Relaxed surfaces of ZnCu4Al (Pmmn)

Miller indices refer to the conventional cell with roughly a = 5.2 Å, b = 4.2 Å, c = 13.2 Å. A slab's termination, or an adsorbate's site, needn't be the most stable one. Unless it was free, the lattice is the bulk crystal's, which may come from another functional.

A (001) slab (4 Al, 16 Cu and 4 Zn atoms), relaxed in r2SCAN:
24
Lattice="4.1982 0 0 0 5.1893 0 0 0 25.9845" pbc="T T F"
Zn 2.099 0 7.115
Zn 2.099 2.595 7.12
Cu 0 1.308 7.769
Cu 0 3.882 7.769
Cu 2.099 1.303 9.326
Cu 2.099 3.886 9.326
Al 0 0 10.01
Cu 0 2.595 10
Cu 2.099 0 11.534
Al 2.099 2.595 11.533
Cu 0 1.302 12.241
Cu 0 3.887 12.241
Cu 2.099 1.292 13.744
Cu 2.099 3.897 13.744
Al 0 0 14.452
Cu 0 2.595 14.451
Cu 2.099 0 15.984
Al 2.099 2.595 15.974
Cu 0 1.292 16.658
Cu 0 3.898 16.658
Cu 2.099 1.287 18.216
Cu 2.099 3.902 18.216
Zn 0 0 18.864
Zn 0 2.595 18.869

A (001) slab with H added as an adsorbate (8 Al, 32 Cu, 1 H and 8 Zn atoms), relaxed in r2SCAN with the first 24 atoms held:
49
Lattice="4.1982 5.1893 0 -4.1982 5.1893 0 0 0 25.9845" pbc="T T F"
Zn -2.099 2.595 5.87
Zn 2.099 2.595 5.87
Zn -2.099 5.189 5.865
Zn 2.099 5.189 5.865
Cu 0 1.308 6.519
Cu 0 3.882 6.519
Cu 0 6.497 6.519
Cu 0 9.071 6.519
Cu -2.099 3.886 8.076
Cu 2.099 3.886 8.076
Cu -2.099 6.492 8.076
Cu 2.099 6.492 8.076
Al 0 0 8.76
Cu 0 2.595 8.75
Al 0 5.189 8.76
Cu 0 7.784 8.75
Al -2.099 2.595 10.283
Al 2.099 2.595 10.283
Cu -2.099 5.189 10.284
Cu 2.099 5.189 10.284
Cu 0 1.302 10.991
Cu 0 3.887 10.991
Cu 0 6.492 10.991
Cu 0 9.076 10.991
Cu -2.101 3.89 12.502
Cu 2.1 3.894 12.5
Cu -2.101 6.489 12.502
Cu 2.1 6.485 12.5
Cu -0.001 2.596 13.213
Al 0.001 5.189 13.193
Al 4.196 5.189 13.192
Cu -0.001 7.783 13.213
Cu -2.097 5.189 14.727
Cu 2.095 5.189 14.735
Al -2.099 2.597 14.763
Al -2.099 7.782 14.763
Cu 0.003 1.28 15.388
Cu -0.001 3.906 15.396
Cu -0.001 6.473 15.396
Cu 0.003 9.099 15.388
Cu -2.089 3.909 16.995
Cu 2.125 3.882 16.991
Cu -2.089 6.469 16.995
Cu 2.125 6.497 16.991
Zn 0.011 2.607 17.577
Zn 0.075 5.189 17.577
Zn 4.17 5.189 17.592
Zn 0.011 7.772 17.577
H -2.329 5.189 18.083

A (001) slab with H added as an adsorbate (8 Al, 32 Cu, 1 H and 8 Zn atoms), relaxed in r2SCAN with the first 24 atoms held:
49
Lattice="4.1982 5.1893 0 -4.1982 5.1893 0 0 0 25.9845" pbc="T T F"
Zn -2.099 2.595 5.87
Zn 2.099 2.595 5.87
Zn -2.099 5.189 5.865
Zn 2.099 5.189 5.865
Cu 0 1.308 6.519
Cu 0 3.882 6.519
Cu 0 6.497 6.519
Cu 0 9.071 6.519
Cu -2.099 3.886 8.076
Cu 2.099 3.886 8.076
Cu -2.099 6.492 8.076
Cu 2.099 6.492 8.076
Al 0 0 8.76
Cu 0 2.595 8.75
Al 0 5.189 8.76
Cu 0 7.784 8.75
Al -2.099 2.595 10.283
Al 2.099 2.595 10.283
Cu -2.099 5.189 10.284
Cu 2.099 5.189 10.284
Cu 0 1.302 10.991
Cu 0 3.887 10.991
Cu 0 6.492 10.991
Cu 0 9.076 10.991
Cu -2.097 3.892 12.497
Cu 2.102 3.903 12.5
Cu -2.103 6.486 12.495
Cu 2.1 6.485 12.51
Cu -0.002 2.6 13.189
Al 0 5.192 13.213
Cu 0.002 7.782 13.207
Al 0 10.375 13.197
Cu -2.094 5.194 14.724
Al -2.097 7.783 14.72
Cu 2.09 5.197 14.768
Al 2.089 7.787 14.75
Cu 0.008 1.298 15.366
Cu -0.021 3.888 15.415
Cu 0 6.484 15.432
Cu -0.023 9.104 15.413
Cu -2.15 3.938 16.96
Cu 2.045 3.86 16.963
Cu -2.151 6.483 16.961
Cu 2.045 6.474 17.017
Zn -0.031 2.628 17.623
Zn -0.078 5.191 17.61
Zn 4.173 5.162 17.608
Zn -0.071 7.786 17.616
H 3.065 6.471 18.317

A (001) slab with CH3 added as an adsorbate (8 Al, 1 C, 32 Cu, 3 H and 8 Zn atoms), relaxed in r2SCAN with the first 24 atoms held:
52
Lattice="4.1982 5.1893 0 -4.1982 5.1893 0 0 0 25.9845" pbc="T T F"
Zn -2.099 2.595 5.87
Zn 2.099 2.595 5.87
Zn -2.099 5.189 5.865
Zn 2.099 5.189 5.865
Cu 0 1.308 6.519
Cu 0 3.882 6.519
Cu 0 6.497 6.519
Cu 0 9.071 6.519
Cu -2.099 3.886 8.076
Cu 2.099 3.886 8.076
Cu -2.099 6.492 8.076
Cu 2.099 6.492 8.076
Al 0 0 8.76
Cu 0 2.595 8.75
Al 0 5.189 8.76
Cu 0 7.784 8.75
Al -2.099 2.595 10.283
Al 2.099 2.595 10.283
Cu -2.099 5.189 10.284
Cu 2.099 5.189 10.284
Cu 0 1.302 10.991
Cu 0 3.887 10.991
Cu 0 6.492 10.991
Cu 0 9.076 10.991
Cu -2.101 3.9 12.484
Cu 2.101 3.9 12.484
Cu -2.094 6.487 12.507
Cu 2.094 6.487 12.507
Al 0 0.002 13.222
Cu 0 2.594 13.22
Al 0 5.163 13.222
Cu 0 7.789 13.199
Al -2.094 2.625 14.722
Al 2.094 2.625 14.722
Cu -2.094 5.192 14.722
Cu 2.094 5.192 14.722
Cu 0 6.488 15.379
Cu 0 1.311 15.461
Cu 0 3.873 15.513
Cu 0 9.117 15.458
Cu -2.056 6.487 16.897
Cu 2.056 6.487 16.897
Cu -2.104 3.924 16.98
Cu 2.104 3.924 16.98
Zn 0 7.791 17.633
Zn 0 0.034 17.717
Zn 0 5.203 17.651
Zn 0 2.593 17.806
C 0 1.464 19.58
H 0 0.392 19.829
H -0.901 1.871 20.04
H 0.901 1.871 20.04

A (001) slab with CH3 added as an adsorbate (8 Al, 1 C, 32 Cu, 3 H and 8 Zn atoms), relaxed in r2SCAN with the first 24 atoms held:
52
Lattice="4.1982 5.1893 0 -4.1982 5.1893 0 0 0 25.9845" pbc="T T F"
Zn -2.099 2.595 5.87
Zn 2.099 2.595 5.87
Zn -2.099 5.189 5.865
Zn 2.099 5.189 5.865
Cu 0 1.308 6.519
Cu 0 3.882 6.519
Cu 0 6.497 6.519
Cu 0 9.071 6.519
Cu -2.099 3.886 8.076
Cu 2.099 3.886 8.076
Cu -2.099 6.492 8.076
Cu 2.099 6.492 8.076
Al 0 0 8.76
Cu 0 2.595 8.75
Al 0 5.189 8.76
Cu 0 7.784 8.75
Al -2.099 2.595 10.283
Al 2.099 2.595 10.283
Cu -2.099 5.189 10.284
Cu 2.099 5.189 10.284
Cu 0 1.302 10.991
Cu 0 3.887 10.991
Cu 0 6.492 10.991
Cu 0 9.076 10.991
Cu -2.101 3.899 12.484
Cu 2.1 3.899 12.485
Cu -2.094 6.485 12.509
Cu 2.093 6.484 12.508
Cu -0.002 2.593 13.215
Al -0.001 5.166 13.218
Al 4.197 5.189 13.225
Cu -0.001 7.795 13.205
Al -2.1 2.622 14.719
Al 2.095 2.621 14.717
Cu -2.098 5.186 14.728
Cu 2.093 5.187 14.73
Cu -0.005 6.489 15.38
Cu -0.005 1.312 15.454
Cu -0.004 3.88 15.488
Cu -0.004 9.126 15.488
Cu -2.064 6.485 16.893
Cu 2.041 6.485 16.896
Cu -2.105 3.904 16.984
Cu 2.092 3.906 16.984
Zn -0.015 5.2 17.642
Zn -0.015 7.789 17.644
Zn -0.006 0.032 17.747
Zn -0.005 2.584 17.76
C -0.077 1.3 19.541
H 0.431 2.19 19.936
H -3.685 5.658 19.941
H 3.109 6.449 19.936
